Relaxed structures from a DFT study of interstitial H at the coincidence interface of C54 TiSi2(001) with Si-terminated 3C-SiC(111)

They can include metastable forms and reference structures, such as a clean host or a free molecule. Learned potentials proposed many of the starting structures, and made any amorphous part.

A periodic cell (HSi64Ti32), relaxed in r2SCAN:
97
Lattice="9.5577 0 0 4.7789 8.228 8.5215 4.7789 -8.228 8.5215" pbc="T T T"
H 5.85 0.22 1.652
Ti 6.012 -1.317 2.664
Ti 10.795 -1.312 2.67
Si 3.591 0.018 2.693
Si 8.44 0.018 2.68
Si 10.795 1.476 2.675
Si 6.031 1.64 2.725
Ti 7.21 -3.361 4.802
Ti 11.989 -3.363 4.804
Si 4.819 -2.031 4.799
Si 9.601 -2.03 4.802
Si 7.211 -0.578 4.796
Si 11.98 -0.589 4.812
Ti 4.825 0.758 4.802
Ti 9.606 0.755 4.811
Si 7.242 2.077 4.832
Si 11.993 2.085 4.801
Si 4.822 3.539 4.807
Si 9.604 3.532 4.803
Ti 6.013 -5.423 6.931
Ti 10.797 -5.421 6.928
Si 8.404 -4.083 6.929
Si 13.188 -4.085 6.93
Si 6.016 -2.639 6.931
Si 10.797 -2.64 6.931
Ti 8.406 -1.311 6.93
Ti 13.187 -1.309 6.93
Si 6.018 0.029 6.931
Si 10.797 0.029 6.937
Si 8.416 1.467 6.947
Si 13.186 1.472 6.932
Ti 6.015 2.805 6.935
Ti 10.795 2.802 6.931
Si 8.406 4.137 6.932
Si 13.182 4.138 6.931
Si 6.005 5.586 6.926
Si 10.794 5.585 6.928
Si 9.574 -6.095 9.031
Si 9.513 7.566 9.041
Ti 7.216 -7.474 9.065
Ti 11.99 -7.465 9.087
Si 14.384 -6.14 9.064
Si 7.207 -4.69 9.061
Si 11.992 -4.682 9.056
Ti 14.38 -3.357 9.063
Ti 9.599 -3.349 9.057
Si 7.209 -2.026 9.06
Si 11.993 -2.022 9.061
Si 9.597 -0.583 9.063
Si 14.379 -0.582 9.063
Ti 7.21 0.754 9.066
Ti 11.991 0.755 9.065
Si 9.604 2.088 9.067
Si 14.379 2.084 9.063
Si 7.209 3.526 9.065
Si 11.99 3.527 9.064
Ti 9.602 4.866 9.065
Ti 14.378 4.865 9.063
Si 7.191 6.179 9.053
Si 12.005 6.176 9.056
Si 14.384 7.643 9.057
Ti 8.414 -5.429 11.188
Ti 13.18 -5.423 11.192
Si 15.577 -4.086 11.192
Si 10.797 -4.036 11.187
Si 8.401 -2.639 11.191
Si 13.188 -2.636 11.194
Ti 10.794 -1.304 11.19
Ti 15.574 -1.308 11.191
Si 8.405 0.029 11.194
Si 13.187 0.03 11.192
Si 10.795 1.47 11.194
Si 15.571 1.472 11.195
Ti 8.404 2.801 11.193
Ti 13.183 2.803 11.193
Si 10.796 4.133 11.193
Si 15.572 4.137 11.194
Si 8.397 5.578 11.193
Si 13.189 5.582 11.198
Ti 11.992 -3.356 13.327
Ti 16.771 -3.36 13.323
Si 9.596 -2.023 13.319
Si 14.382 -2.031 13.319
Si 11.986 -0.581 13.317
Si 16.764 -0.581 13.327
Ti 9.598 0.755 13.325
Ti 14.38 0.752 13.328
Si 11.987 2.088 13.322
Si 16.766 2.083 13.322
Si 9.597 3.533 13.324
Si 14.377 3.528 13.325
Ti 13.171 -1.319 15.434
Si 13.175 1.469 15.446
Ti 17.959 -1.309 15.451
Si 10.794 0.03 15.453
Si 15.564 0.021 15.471
Si 17.96 1.478 15.453

A periodic cell (HSi64Ti32), relaxed in r2SCAN:
97
Lattice="9.5577 0 0 4.7789 8.228 8.5215 4.7789 -8.228 8.5215" pbc="T T T"
Si 3.444 -0.895 1.832
Si 8.219 -0.896 1.833
Ti 1.055 0.44 1.834
Ti 5.831 0.442 1.833
Si 8.222 1.773 1.839
Si 2.252 -2.946 3.963
Si 7.025 -2.939 3.958
Ti 4.638 -1.62 3.963
Ti 9.419 -1.612 3.956
Si 2.253 -0.283 3.962
Si 7.026 -0.279 3.963
Si 4.638 1.161 3.964
Si 9.42 1.16 3.965
Ti 2.25 2.491 3.965
Ti 7.027 2.492 3.964
Si 4.64 3.827 3.965
Si 9.415 3.831 3.969
Si 3.443 -5.008 6.097
Si 8.208 -4.846 6.149
Ti 5.837 -3.673 6.096
Ti 10.604 -3.679 6.092
Si 3.442 -2.342 6.094
Si 8.222 -2.291 6.088
Si 5.828 -0.893 6.095
Si 10.615 -0.895 6.092
Ti 3.444 0.441 6.096
Ti 8.223 0.446 6.094
Si 5.832 1.774 6.094
Si 10.614 1.773 6.095
Si 3.446 3.216 6.096
Si 8.222 3.215 6.096
Ti 5.835 4.553 6.098
Ti 10.614 4.552 6.097
Si 3.447 5.881 6.095
Si 8.223 5.877 6.094
Si 7.026 -7.063 8.219
Si 11.816 -7.074 8.234
Ti 4.633 -5.736 8.232
Ti 9.414 -5.733 8.223
Si 11.805 -4.4 8.224
Si 4.634 -2.952 8.226
Si 9.416 -2.946 8.23
Ti 7.026 -1.618 8.226
Ti 11.804 -1.622 8.222
Si 4.636 -0.289 8.222
Si 9.423 -0.28 8.221
Si 7.031 1.162 8.219
Si 11.81 1.162 8.229
Ti 4.638 2.489 8.227
Ti 9.419 2.493 8.225
Si 7.032 3.831 8.224
Si 11.81 3.826 8.224
Si 4.64 5.272 8.226
Si 9.42 5.277 8.226
Ti 7.029 6.604 8.223
Ti 11.808 6.602 8.224
Si 4.639 7.941 8.226
Si 6.998 -4.407 8.256
Si 8.233 -0.898 10.349
Ti 5.847 0.431 10.339
Si 5.841 3.213 10.347
Si 8.222 -6.455 10.354
Si 5.822 -5.017 10.37
Si 10.61 -5.011 10.354
Ti 8.224 -3.673 10.36
Ti 13.001 -3.676 10.357
Si 5.834 -2.347 10.355
Si 10.615 -2.347 10.353
Si 13.001 -0.9 10.351
Ti 10.616 0.441 10.355
Si 8.225 1.774 10.354
Si 13.013 1.765 10.373
Si 10.614 3.223 10.354
Ti 8.226 4.555 10.356
Ti 13 4.557 10.352
Si 5.836 5.889 10.352
Si 10.61 5.887 10.353
Si 7.029 -2.958 12.488
Si 11.806 -2.957 12.487
Ti 9.419 -1.626 12.484
Ti 14.195 -1.625 12.485
Si 7.049 -0.305 12.476
Si 11.792 -0.309 12.479
Si 14.282 1.081 12.464
Si 9.412 1.16 12.48
Ti 7.023 2.492 12.485
Ti 11.806 2.5 12.506
Si 9.414 3.831 12.487
Si 14.224 3.876 12.454
H 13.171 1.967 13.588
Si 10.606 -0.902 14.62
Si 15.398 -0.905 14.616
Ti 8.224 0.438 14.617
Ti 13.005 0.436 14.61
Si 10.58 1.763 14.624
Si 15.428 1.763 14.637
Si 14.199 -0.287 16.743

A periodic cell (HSi64Ti32), relaxed in r2SCAN:
97
Lattice="9.5577 0 0 4.7789 8.228 8.5215 4.7789 -8.228 8.5215" pbc="T T T"
Si 3.618 -0.881 1.997
Si 8.388 -0.879 1.999
Si 1.224 0.518 2.004
Si 6.004 0.569 1.998
Ti 3.608 1.9 1.995
Ti 8.4 1.905 2
Si 4.808 -2.935 4.127
Si 9.584 -2.934 4.127
Si 2.42 -1.495 4.129
Si 7.194 -1.491 4.13
Ti 4.808 -0.154 4.129
Ti 9.584 -0.162 4.135
Si 2.421 1.165 4.133
Si 7.194 1.172 4.129
Si 4.811 2.623 4.126
Ti 2.419 3.954 4.105
Ti 7.202 3.962 4.128
Si 9.559 2.578 4.159
Si 8.403 -4.985 6.243
Si 10.77 4.689 6.239
Si 3.615 -4.99 6.259
Si 6.003 -3.546 6.259
Si 10.781 -3.546 6.253
Ti 3.615 -2.216 6.258
Ti 8.392 -2.213 6.258
Si 6.003 -0.878 6.259
Si 10.785 -0.877 6.259
Si 3.615 0.567 6.26
Si 8.389 0.565 6.261
Ti 5.999 1.899 6.257
Ti 10.783 1.898 6.26
Si 3.611 3.231 6.259
Si 8.384 3.241 6.265
Si 6 4.68 6.258
Ti 3.609 6.013 6.258
Ti 8.378 6.023 6.275
Si 4.809 -7.055 8.383
Si 9.591 -7.049 8.387
Si 7.227 -5.594 8.357
Si 11.978 -5.602 8.389
Ti 4.811 -4.268 8.39
Ti 9.592 -4.266 8.381
Si 7.199 -2.938 8.394
Si 11.967 -2.928 8.379
Si 4.804 -1.486 8.391
Si 9.586 -1.486 8.388
Ti 7.196 -0.15 8.39
Ti 11.975 -0.148 8.389
Si 4.805 1.178 8.387
Si 9.585 1.183 8.387
Si 7.193 2.623 8.389
Si 11.972 2.629 8.389
Ti 4.806 3.962 8.388
Ti 9.587 3.965 8.385
Si 7.194 5.292 8.394
Si 11.973 5.292 8.384
Si 4.802 6.735 8.392
Si 9.589 6.743 8.391
Ti 7.199 8.073 8.387
Ti 11.978 8.076 8.39
Si 6.016 -5.157 10.464
Si 10.782 -4.993 10.516
Si 8.424 -3.536 10.511
Si 13.134 -3.536 10.498
Ti 5.999 -2.208 10.524
Ti 10.78 -2.212 10.518
Si 8.398 -0.871 10.514
Si 13.163 -0.868 10.518
Si 6.002 0.578 10.519
Si 10.778 0.573 10.518
Ti 8.39 1.901 10.516
Ti 13.168 1.903 10.516
Si 6.003 3.24 10.517
Si 10.779 3.238 10.517
Si 8.393 4.68 10.519
Si 13.168 4.681 10.518
Ti 6.002 6.008 10.519
Ti 10.781 6.013 10.518
H 15.392 -3.74 11.539
Ti 14.367 -0.149 12.649
Si 7.198 1.184 12.648
Si 11.975 1.185 12.646
Si 9.585 2.627 12.648
Si 14.368 2.623 12.644
Ti 7.198 3.962 12.649
Ti 11.975 3.963 12.648
Si 9.592 -2.933 12.654
Si 14.28 -2.853 12.67
Si 7.212 -1.466 12.654
Si 11.955 -1.468 12.658
Ti 9.585 -0.148 12.651
Si 10.771 -0.876 14.786
Si 15.561 -0.874 14.783
Si 8.389 0.573 14.781
Si 13.17 0.573 14.78
Ti 10.78 1.9 14.775
Ti 15.56 1.902 14.778

A periodic cell (HSi64Ti32), relaxed in r2SCAN:
97
Lattice="9.5577 0 0 4.7789 8.228 8.5215 4.7789 -8.228 8.5215" pbc="T T T"
Si 3.654 -0.725 2.073
Si 8.419 -0.721 2.077
Si 1.259 0.724 2.078
Si 6.035 0.72 2.076
Si 4.849 -2.786 4.213
Si 9.536 -2.707 4.229
Si 2.468 -1.319 4.214
Si 7.211 -1.321 4.217
Ti 4.841 -0.001 4.21
Ti 9.623 -0.002 4.208
Si 2.455 1.33 4.206
Si 7.231 1.332 4.205
Si 4.842 2.774 4.207
Si 9.624 2.77 4.203
Si 3.646 -4.85 6.339
Si 8.419 -4.84 6.346
Si 6.036 -3.401 6.339
Si 10.806 -3.392 6.32
Ti 3.644 -2.068 6.338
Si 6.028 -0.729 6.345
Si 10.817 -0.727 6.342
Si 3.645 0.72 6.34
Si 8.427 0.72 6.339
Ti 6.037 2.046 6.333
Ti 10.817 2.049 6.337
Si 3.651 3.385 6.339
Si 8.438 3.39 6.323
Si 6.038 4.828 6.339
Si 10.817 4.828 6.333
Ti 8.414 -2.058 6.355
Si 7.262 2.78 8.438
Si 4.841 -6.903 8.468
Si 9.62 -6.898 8.467
Si 7.229 -5.458 8.469
Si 12.008 -5.453 8.469
Ti 4.841 -4.119 8.469
Ti 9.623 -4.116 8.466
Si 7.229 -2.789 8.474
Si 12.008 -2.789 8.464
Si 4.837 -1.347 8.472
Si 9.624 -1.338 8.472
Ti 7.235 -0.008 8.467
Ti 12.014 -0.005 8.471
Si 4.844 1.319 8.463
Si 9.626 1.325 8.467
Si 12.013 2.773 8.469
Ti 4.846 4.106 8.47
Ti 9.628 4.109 8.461
Si 7.234 5.436 8.474
Si 12.002 5.447 8.459
Si 4.839 6.889 8.471
Si 9.622 6.888 8.468
Si 6.052 3.219 10.544
Ti 8.426 -6.18 10.596
Ti 13.204 -6.179 10.596
Si 6.039 -4.842 10.598
Si 10.815 -4.843 10.597
Si 8.428 -3.401 10.599
Si 13.204 -3.4 10.598
Ti 6.037 -2.073 10.599
Ti 10.816 -2.068 10.598
Si 8.432 -0.734 10.598
Si 13.203 -0.732 10.601
Si 6.038 0.665 10.605
Si 10.818 0.716 10.6
Ti 8.423 2.047 10.597
Ti 13.215 2.052 10.601
Si 10.817 3.382 10.596
Si 8.459 4.838 10.591
Si 13.169 4.839 10.578
Ti 6.034 6.167 10.604
Ti 10.816 6.163 10.598
H 15.429 4.635 11.623
Ti 7.233 -4.119 12.73
Ti 12.011 -4.118 12.728
Si 9.623 -2.788 12.729
Si 14.399 -2.787 12.728
Si 7.235 -1.348 12.73
Si 12.008 -1.344 12.732
Ti 9.623 -0.007 12.731
Ti 14.399 -0.015 12.737
Si 7.236 1.311 12.735
Si 12.009 1.319 12.731
Si 9.626 2.77 12.728
Ti 7.233 4.1 12.708
Ti 12.017 4.109 12.729
Si 14.373 2.725 12.761
Ti 8.43 -2.069 14.86
Ti 13.206 -2.066 14.86
Si 10.817 -0.732 14.861
Si 15.599 -0.731 14.86
Si 8.43 0.714 14.862
Si 13.204 0.712 14.863
Ti 10.813 2.046 14.859
Ti 15.597 2.045 14.862
Ti 12.01 -0.003 16.992
Ti 16.789 -0.001 16.99

A periodic cell (C28HSi70Ti21), relaxed in r2SCAN with the first 23 atoms held:
120
Lattice="7.1153 4.1324 0 -7.1577 4.1324 0 -0.29 -1.2874 25.1803" pbc="T T T"
Si -1.06 2.913 21.237
Si 0.956 5.28 21.221
Si -0.024 -0.039 21.256
Si 2.013 2.316 21.264
Si -4.133 3.515 21.3
Si 4.022 4.667 21.301
Si -2.12 5.855 21.264
C 3.356 1.147 21.791
C 0.277 1.771 21.862
C -2.76 2.281 21.937
C -5.852 2.922 21.937
C 5.426 3.492 21.93
C 2.333 4.121 21.936
C -0.731 4.649 21.858
Ti -1.344 1.059 23.666
Si -1.376 4.418 23.725
Si 1.046 -0.406 23.824
Si 0.933 2.021 23.757
Si 5.71 2.688 23.832
Si -3.173 2.805 23.844
Si 2.775 3.618 23.831
Ti 0.907 5.341 23.764
Ti 3.352 1.139 23.972
Ti 0.068 4.502 0.619
Si -2.318 3.009 0.74
Ti -4.604 4.475 0.74
Ti 4.751 4.518 0.736
Si 0.126 1.762 0.773
Si 2.485 5.971 0.754
Si 0.011 7.242 0.797
Si 2.396 3.079 0.89
Si -2.266 5.928 0.89
Ti 0.099 0.37 2.915
Si -2.235 1.749 2.911
Si 2.489 1.733 2.916
Si -4.725 3.115 2.913
Si 0.039 3.12 2.853
Si 4.818 3.143 2.921
Ti -2.302 4.47 2.905
Ti 2.445 4.532 2.918
Si 0.106 5.88 2.865
Si -1.12 1.042 5.019
Ti 1.271 2.444 5.015
Ti -3.471 2.457 5.036
Si -5.82 3.824 5.037
Si 3.667 3.83 5.04
Si -1.061 3.862 5.014
Si -3.515 5.192 5.043
Si 1.225 5.192 5.046
Ti -1.114 6.573 5.024
Si 1.269 1.023 7.14
Ti -1.105 2.453 7.104
Si 1.309 3.837 7.132
Si 6.085 3.855 7.144
Si 3.615 5.19 7.14
Ti 3.668 2.458 7.19
Si -3.476 3.862 7.175
Si -1.174 5.186 7.163
Ti 1.234 6.581 7.216
Si 0.168 1.867 9.139
Si -2.294 3.083 9.235
Ti 4.842 4.511 9.239
Si 2.367 3.087 9.316
Ti 0.115 4.509 9.263
Si 2.515 5.877 9.293
Ti -4.69 4.507 9.391
Si -2.261 5.916 9.352
Si -0.077 7.208 9.418
H 4 3.718 10.687
Si 0.464 0.588 11.168
Si -2.371 1.743 11.376
Si 0.074 3.141 11.394
Ti -2.234 4.404 11.378
Si 2.913 1.91 11.478
Si -4.408 2.991 11.494
Ti 2.427 4.468 11.514
Si 0.117 5.674 11.506
Ti 5.382 3.297 11.781
Si 0.021 -0.057 13.71
Si 2.046 2.263 13.697
Si -1.051 2.944 13.695
Si 4.055 4.721 13.692
Si -2.125 5.732 13.741
Si -4.127 3.479 13.779
Si 0.926 5.292 13.769
C 5.398 3.459 14.246
C 0.311 1.721 14.307
C 2.335 4.085 14.272
C -2.737 2.318 14.384
C -5.826 2.902 14.408
C -0.718 4.661 14.437
C -3.808 5.236 14.447
Si 0.308 1.717 16.226
Si 5.393 3.479 16.199
Si 2.332 4.084 16.214
Si -2.753 2.309 16.258
Si -5.828 2.904 16.275
Si -0.735 4.666 16.288
Si -3.799 5.253 16.293
C -1.391 1.114 16.838
C 3.697 2.913 16.844
C 1.658 0.54 16.89
C -4.457 1.711 16.862
C 0.64 3.486 16.854
C -2.434 4.075 16.899
C -0.413 6.448 16.87
Si -1.396 1.123 18.743
Si 0.631 3.484 18.743
Si 1.666 0.546 18.773
Si -4.449 1.717 18.756
Si 3.697 2.911 18.75
Si -2.441 4.082 18.773
Si -0.416 6.458 18.752
C -0.032 -0.041 19.376
C 1.991 2.332 19.366
C -1.079 2.894 19.355
C -4.136 3.474 19.392
C 4.03 4.669 19.393
C 0.959 5.266 19.358
C -2.095 5.865 19.369

A periodic cell (C28HSi70Ti21), relaxed in r2SCAN with the first 23 atoms held:
120
Lattice="7.1153 4.1324 0 -7.1577 4.1324 0 -0.29 -1.2874 25.1803" pbc="T T T"
Si -1.06 2.913 21.237
Si 0.956 5.28 21.221
Si -0.024 -0.039 21.256
Si 2.013 2.316 21.264
Si -4.133 3.515 21.3
Si 4.022 4.667 21.301
Si -2.12 5.855 21.264
C 3.356 1.147 21.791
C 0.277 1.771 21.862
C -2.76 2.281 21.937
C -5.852 2.922 21.937
C 5.426 3.492 21.93
C 2.333 4.121 21.936
C -0.731 4.649 21.858
Ti -1.344 1.059 23.666
Si -1.376 4.418 23.725
Si 1.046 -0.406 23.824
Si 0.933 2.021 23.757
Si 5.71 2.688 23.832
Si -3.173 2.805 23.844
Si 2.775 3.618 23.831
Ti 0.907 5.341 23.764
Ti 3.352 1.139 23.972
Ti 0.065 4.495 0.62
Si -2.32 3.004 0.741
Ti -4.605 4.468 0.741
Ti 4.749 4.511 0.737
Si 0.125 1.755 0.775
Si 2.483 5.965 0.755
Si 0.009 7.234 0.798
Si 2.395 3.073 0.891
Si -2.267 5.92 0.891
Ti 0.102 0.36 2.918
Si -2.233 1.739 2.912
Si 2.489 1.723 2.919
Si -4.726 3.105 2.916
Si 0.039 3.11 2.857
Si 4.819 3.134 2.921
Ti -2.3 4.461 2.908
Ti 2.446 4.523 2.92
Si 0.11 5.871 2.866
Si -1.124 1.023 5.021
Ti -3.475 2.44 5.034
Ti 1.268 2.426 5.018
Si -5.823 3.804 5.046
Si -1.061 3.844 5.026
Si 3.668 3.81 5.04
Si -3.519 5.175 5.046
Ti -1.115 6.549 5.022
Si 1.22 5.171 5.056
Ti -1.095 2.421 7.118
Si 1.309 3.812 7.144
Si 6.084 3.828 7.136
Si 3.61 5.179 7.131
Si 1.271 1.007 7.151
Ti 3.675 2.441 7.2
Si -3.471 3.839 7.176
Si -1.17 5.166 7.173
Ti 1.238 6.558 7.235
Si 0.181 1.811 9.186
Si -2.282 3.073 9.215
Ti 4.807 4.478 9.197
Si 2.402 3.094 9.348
Ti 0.114 4.481 9.286
Si 2.515 5.837 9.317
Ti -4.67 4.502 9.381
Si -2.258 5.941 9.399
Si -0.091 7.241 9.43
Si 0.625 0.513 11.231
Si -2.555 1.677 11.257
Si 3.103 2.006 11.411
Si 0.06 3.097 11.412
Ti -2.248 4.336 11.379
Si -4.497 3.038 11.51
Si 0.086 5.688 11.501
Ti 2.366 4.452 11.604
Ti 5.436 3.411 11.8
H -1.429 1.016 12.313
Si 0.034 -0.046 13.719
Si 2.038 2.297 13.668
Si -1.03 2.964 13.707
Si 4.023 4.717 13.719
Si -2.121 5.753 13.722
Si -4.135 3.495 13.777
Si 0.916 5.318 13.78
C 0.32 1.736 14.313
C 5.392 3.466 14.255
C 2.317 4.1 14.287
C -2.732 2.328 14.357
C -5.824 2.915 14.427
C -0.723 4.68 14.44
C -3.813 5.259 14.416
Si 0.313 1.727 16.228
Si -2.749 2.318 16.246
Si 5.393 3.49 16.199
Si 2.326 4.093 16.221
Si -5.827 2.914 16.285
Si -0.738 4.679 16.291
Si -3.803 5.269 16.276
C -1.39 1.125 16.834
C 3.696 2.921 16.842
C 1.662 0.551 16.89
C -4.452 1.72 16.861
C 0.636 3.496 16.858
C -2.439 4.086 16.888
C -0.413 6.458 16.874
Si -1.396 1.129 18.741
Si 3.696 2.915 18.75
Si 0.629 3.49 18.746
Si 1.668 0.553 18.773
Si -4.446 1.722 18.756
Si -2.444 4.088 18.768
Si -0.416 6.464 18.754
C -0.031 -0.035 19.375
C 1.99 2.338 19.366
C -1.082 2.9 19.353
C -4.136 3.478 19.39
C 4.03 4.673 19.392
C 0.96 5.272 19.358
C -2.096 5.869 19.367

A periodic cell (C28HSi70Ti21), relaxed in r2SCAN with the first 23 atoms held:
120
Lattice="7.1153 4.1324 0 -7.1577 4.1324 0 -0.29 -1.2874 25.1803" pbc="T T T"
Si -1.06 2.913 21.237
Si 0.956 5.28 21.221
Si -0.024 -0.039 21.256
Si 2.013 2.316 21.264
Si -4.133 3.515 21.3
Si 4.022 4.667 21.301
Si -2.12 5.855 21.264
C 3.356 1.147 21.791
C 0.277 1.771 21.862
C -2.76 2.281 21.937
C -5.852 2.922 21.937
C 5.426 3.492 21.93
C 2.333 4.121 21.936
C -0.731 4.649 21.858
Ti -1.344 1.059 23.666
Si -1.376 4.418 23.725
Si 1.046 -0.406 23.824
Si 0.933 2.021 23.757
Si 5.71 2.688 23.832
Si -3.173 2.805 23.844
Si 2.775 3.618 23.831
Ti 0.907 5.341 23.764
Ti 3.352 1.139 23.972
Ti 0.065 4.498 0.62
Si -2.32 3.005 0.74
Ti -4.605 4.471 0.741
Ti 4.749 4.515 0.736
Si 0.125 1.757 0.773
Si 2.483 5.967 0.755
Si 0.009 7.237 0.798
Si 2.393 3.076 0.891
Si -2.268 5.924 0.89
Ti 0.098 0.364 2.918
Si -2.233 1.744 2.912
Si 2.485 1.728 2.919
Si -4.729 3.11 2.914
Si 0.036 3.113 2.856
Si 4.816 3.136 2.921
Ti -2.303 4.464 2.903
Ti 2.442 4.528 2.921
Si 0.105 5.875 2.868
Si -1.125 1.031 5.021
Ti -3.477 2.446 5.034
Ti 1.267 2.435 5.02
Si -5.826 3.809 5.046
Si 3.664 3.822 5.039
Si -1.065 3.854 5.019
Si -3.521 5.18 5.041
Ti -1.119 6.559 5.025
Si 1.218 5.18 5.056
Si 1.269 1.006 7.145
Ti -1.104 2.435 7.109
Si 6.076 3.836 7.145
Si 3.611 5.182 7.138
Ti 3.661 2.45 7.186
Si 1.3 3.828 7.15
Si -3.477 3.851 7.174
Si -1.189 5.168 7.17
Ti 1.232 6.564 7.235
Si 0.193 1.86 9.15
Si -2.324 3.041 9.216
Ti 4.827 4.492 9.226
Ti 0.086 4.481 9.293
Si 2.509 5.836 9.336
Si 2.405 3.099 9.356
Ti -4.686 4.499 9.393
Si -2.285 5.965 9.361
Si -0.085 7.201 9.416
Si 0.47 0.558 11.176
Ti -2.202 4.374 11.328
Si -2.483 1.637 11.357
Si 3.093 1.994 11.412
Si 0.083 3.084 11.414
Si -4.449 3.012 11.505
Si 0.129 5.676 11.528
Ti 2.382 4.425 11.624
Ti 5.412 3.304 11.761
H -2.397 4.086 12.969
Si 0.018 -0.048 13.722
Si 2.038 2.303 13.672
Si -1.057 2.971 13.69
Si 4.085 4.729 13.709
Si -2.12 5.695 13.696
Si -4.15 3.48 13.787
Si 0.921 5.316 13.799
C 5.401 3.455 14.244
C 0.314 1.735 14.302
C 2.346 4.113 14.259
C -2.737 2.324 14.393
C -5.836 2.915 14.431
C -3.823 5.258 14.418
C -0.704 4.675 14.457
Si 0.311 1.725 16.221
Si 5.396 3.478 16.193
Si 2.336 4.095 16.211
Si -2.75 2.317 16.26
Si -5.829 2.914 16.289
Si -0.731 4.676 16.296
Si -3.804 5.267 16.273
C -1.389 1.118 16.836
C 3.697 2.919 16.84
C 1.661 0.551 16.892
C -4.454 1.718 16.865
C 0.645 3.494 16.854
C -2.437 4.087 16.892
C -0.412 6.455 16.881
Si -1.394 1.126 18.74
Si 3.696 2.915 18.748
Si 0.634 3.488 18.743
Si 1.668 0.553 18.773
Si -4.447 1.72 18.758
Si -2.442 4.088 18.769
Si -0.415 6.463 18.757
C -0.03 -0.036 19.378
C 1.992 2.336 19.368
C -1.079 2.899 19.352
C -4.135 3.477 19.392
C 4.031 4.672 19.393
C 0.96 5.27 19.36
C -2.096 5.87 19.369

A periodic cell (C28HSi70Ti21), relaxed in r2SCAN with the first 23 atoms held:
120
Lattice="7.1153 4.1324 0 -7.1577 4.1324 0 -0.29 -1.2874 25.1803" pbc="T T T"
Si -1.06 2.913 21.237
Si 0.956 5.28 21.221
Si -0.024 -0.039 21.256
Si 2.013 2.316 21.264
Si -4.133 3.515 21.3
Si 4.022 4.667 21.301
Si -2.12 5.855 21.264
C 3.356 1.147 21.791
C 0.277 1.771 21.862
C -2.76 2.281 21.937
C -5.852 2.922 21.937
C 5.426 3.492 21.93
C 2.333 4.121 21.936
C -0.731 4.649 21.858
Ti -1.344 1.059 23.666
Si -1.376 4.418 23.725
Si 1.046 -0.406 23.824
Si 0.933 2.021 23.757
Si 5.71 2.688 23.832
Si -3.173 2.805 23.844
Si 2.775 3.618 23.831
Ti 0.907 5.341 23.764
Ti 3.352 1.139 23.972
Ti 0.067 4.503 0.619
Si -2.319 3.011 0.74
Ti -4.604 4.477 0.74
Ti 4.751 4.52 0.736
Si 0.125 1.764 0.772
Si 2.484 5.973 0.753
Si 0.011 7.243 0.796
Si 2.396 3.081 0.889
Si -2.267 5.93 0.89
Ti 0.096 0.372 2.913
Si 2.485 1.735 2.915
Si -2.237 1.752 2.911
Si -4.726 3.117 2.911
Si 0.033 3.122 2.854
Si 4.817 3.145 2.921
Ti -2.304 4.473 2.904
Ti 2.442 4.534 2.916
Si 0.103 5.882 2.866
Si -1.121 1.046 5.019
Ti 1.268 2.449 5.013
Ti -3.476 2.459 5.034
Si -5.826 3.824 5.031
Si 3.662 3.834 5.038
Si -1.065 3.871 5.019
Si -3.518 5.194 5.04
Si 1.223 5.191 5.046
Ti -1.116 6.576 5.025
Si 1.263 1.022 7.129
Ti -1.11 2.457 7.102
Si 1.308 3.836 7.135
Si 6.07 3.857 7.148
Si 3.621 5.193 7.139
Ti 3.665 2.458 7.185
Si -3.48 3.865 7.173
Si -1.194 5.195 7.173
Ti 1.229 6.582 7.207
Si 0.201 1.915 9.114
Si -2.294 3.088 9.239
Ti 4.843 4.52 9.236
Si 2.434 3.121 9.342
Ti 0.11 4.522 9.261
Si 2.514 5.884 9.282
Ti -4.712 4.504 9.372
Si -2.302 5.966 9.402
Si -0.093 7.19 9.407
Si 0.403 0.623 11.115
Si -2.43 1.697 11.373
Si 0.063 3.17 11.394
Ti -2.275 4.386 11.389
Si 2.805 1.854 11.464
Si -4.434 2.987 11.477
Ti 2.404 4.507 11.499
Si 0.075 5.681 11.504
Ti 5.398 3.334 11.78
H 3.617 3.283 12.091
Si 0.012 -0.064 13.698
Si 2.037 2.241 13.715
Si -1.053 2.949 13.688
Si 4.063 4.747 13.713
Si -2.122 5.732 13.741
Si -4.124 3.487 13.779
Si 0.924 5.291 13.76
C 0.303 1.715 14.305
C 5.39 3.463 14.25
C 2.34 4.08 14.261
C -2.735 2.334 14.397
C -5.826 2.903 14.399
C -0.715 4.664 14.438
C -3.803 5.237 14.458
Si 0.306 1.716 16.224
Si 5.393 3.482 16.2
Si 2.334 4.085 16.211
Si -2.752 2.316 16.267
Si -5.827 2.906 16.27
Si -0.734 4.668 16.288
Si -3.795 5.255 16.3
C -1.391 1.117 16.841
C 3.698 2.915 16.847
C 1.659 0.541 16.889
C -4.458 1.712 16.861
C 0.641 3.486 16.851
C -2.431 4.078 16.906
C -0.412 6.451 16.868
Si -1.395 1.124 18.744
Si 0.632 3.485 18.742
Si 1.667 0.547 18.772
Si -4.449 1.718 18.756
Si 3.697 2.913 18.752
Si -2.439 4.084 18.777
Si -0.415 6.46 18.751
C -0.031 -0.04 19.376
C 1.991 2.333 19.366
C -1.078 2.895 19.356
C -4.135 3.474 19.392
C 4.03 4.671 19.394
C 0.959 5.267 19.358
C -2.095 5.868 19.369
